Relaxed point defects in Ta3Ge (P42/n)

Each is one defect in a periodic cell, named by the atoms that it adds and removes. Nearby atoms may have rearranged, and its site needn't be the most stable one. Unless it was free, the lattice is the bulk crystal's, which may come from another functional.

One Ta vacancy (Ge16Ta47), relaxed in r2SCAN:
63
Lattice="0 0 10.4971 0 -10.2545 -5.2486 10.2545 0 5.2486" pbc="T T T"
Ta 2.786 -9.214 -2.774
Ge 0.503 -7.988 -2.499
Ta 5.509 -9.615 -1.226
Ge 2.861 -9.777 -0.179
Ge 2.261 -5.606 -0.192
Ta 1.02 -7.883 0.17
Ta 4.1 -7.504 0.17
Ta 3.438 -3.585 1.13
Ta 1.703 -1.539 1.13
Ta 0.384 -4.494 1.229
Ta 9.644 -9.854 1.348
Ta 5.765 -5.508 1.397
Ta 6.673 -8.535 1.493
Ta 8.72 -6.81 1.482
Ge 5.595 -2.857 2.447
Ta 2.794 -9.247 2.456
Ta 2.353 -6.16 2.455
Ge 4.635 -7.377 2.826
Ta 7.862 -4.092 2.785
Ge 0.562 -8.026 2.953
Ta 3.562 -1.686 3.745
Ta 1.552 -3.474 3.785
Ta 0.639 -0.371 3.842
Ta 4.453 -4.73 3.865
Ta 5.512 -9.612 4.02
Ta 9.887 -5.77 3.99
Ta 8.592 -8.7 4.115
Ta 6.823 -6.679 4.104
Ge 2.768 -9.706 5.103
Ge 2.164 -5.741 5.089
Ta 6.163 -2.75 5.088
Ta 9.212 -2.391 5.091
Ge 8.002 -4.673 5.428
Ge 7.394 -0.465 5.438
Ta 4.094 -7.502 5.455
Ta 3.419 -3.597 6.356
Ta 1.678 -1.533 6.387
Ta 0.374 -4.445 6.475
Ta 4.748 -0.641 6.478
Ta 9.628 -9.85 6.648
Ta 5.779 -5.525 6.636
Ta 6.68 -8.549 6.74
Ta 8.771 -6.835 6.749
Ta 2.378 -6.161 7.706
Ge 5.589 -2.866 7.687
Ge 9.792 -2.255 7.682
Ta 7.876 -4.078 8.026
Ta 7.512 -1.032 8.04
Ge 4.66 -7.375 8.073
Ta 1.551 -3.419 9.006
Ta 3.592 -1.662 9.032
Ta 4.493 -4.742 9.106
Ta 0.631 -0.412 9.108
Ta 9.88 -5.767 9.246
Ta 8.579 -8.708 9.37
Ta 6.833 -6.683 9.369
Ta 6.153 -2.736 10.333
Ta 9.216 -2.363 10.311
Ge 7.994 -4.642 10.668
Ge 7.399 -0.462 10.68
Ta 4.738 -0.635 11.713
Ge 9.758 -2.258 12.937
Ta 7.498 -1.019 13.289

One Ge vacancy (Ge15Ta48), relaxed in r2SCAN:
63
Lattice="0 0 10.4971 0 -10.2545 -5.2486 10.2545 0 5.2486" pbc="T T T"
Ta 2.48 -9.117 -2.714
Ta 5.508 -9.639 -1.25
Ge 2.851 -9.779 -0.181
Ge 2.254 -5.62 -0.21
Ta 1.001 -7.902 0.121
Ta 4.086 -7.5 0.147
Ta 3.433 -3.575 1.129
Ta 0.387 -4.499 1.206
Ta 1.685 -1.533 1.171
Ta 9.633 -9.832 1.449
Ta 5.755 -5.506 1.387
Ta 6.66 -8.576 1.475
Ta 8.745 -6.858 1.501
Ta 2.376 -6.155 2.441
Ge 5.596 -2.839 2.443
Ta 2.763 -9.237 2.459
Ge 0.51 -7.995 2.837
Ge 4.651 -7.39 2.802
Ta 7.864 -4.088 2.779
Ta 3.561 -1.668 3.738
Ta 1.549 -3.447 3.757
Ta 4.491 -4.74 3.85
Ta 0.607 -0.443 3.896
Ta 5.508 -9.614 4.022
Ta 8.747 -8.641 4.011
Ta 9.889 -5.807 3.956
Ta 6.847 -6.697 4.096
Ge 2.83 -9.752 5.107
Ge 2.261 -5.609 5.056
Ta 6.165 -2.754 5.09
Ta 9.224 -2.384 5.084
Ta 4.1 -7.5 5.417
Ge 8.009 -4.67 5.411
Ge 7.415 -0.474 5.417
Ta 0.99 -7.832 5.55
Ta 3.431 -3.597 6.394
Ta 1.694 -1.555 6.4
Ta 0.379 -4.511 6.488
Ta 4.744 -0.645 6.472
Ta 5.774 -5.533 6.642
Ta 9.647 -9.869 6.653
Ta 6.701 -8.543 6.733
Ta 8.744 -6.814 6.738
Ta 2.381 -6.197 7.692
Ge 5.595 -2.86 7.703
Ge 9.769 -2.295 7.69
Ge 4.635 -7.443 8.043
Ta 7.86 -4.108 8.032
Ta 7.51 -1.035 8.026
Ta 1.556 -3.428 9.009
Ta 3.583 -1.67 9.036
Ta 4.492 -4.752 9.109
Ta 0.628 -0.385 9.127
Ta 6.812 -6.69 9.348
Ta 9.883 -5.759 9.263
Ta 8.572 -8.707 9.362
Ta 6.176 -2.717 10.347
Ta 9.203 -2.4 10.336
Ge 7.443 -0.417 10.633
Ge 7.986 -4.678 10.681
Ta 4.734 -0.581 11.761
Ge 9.783 -2.276 12.941
Ta 7.521 -1.021 13.245
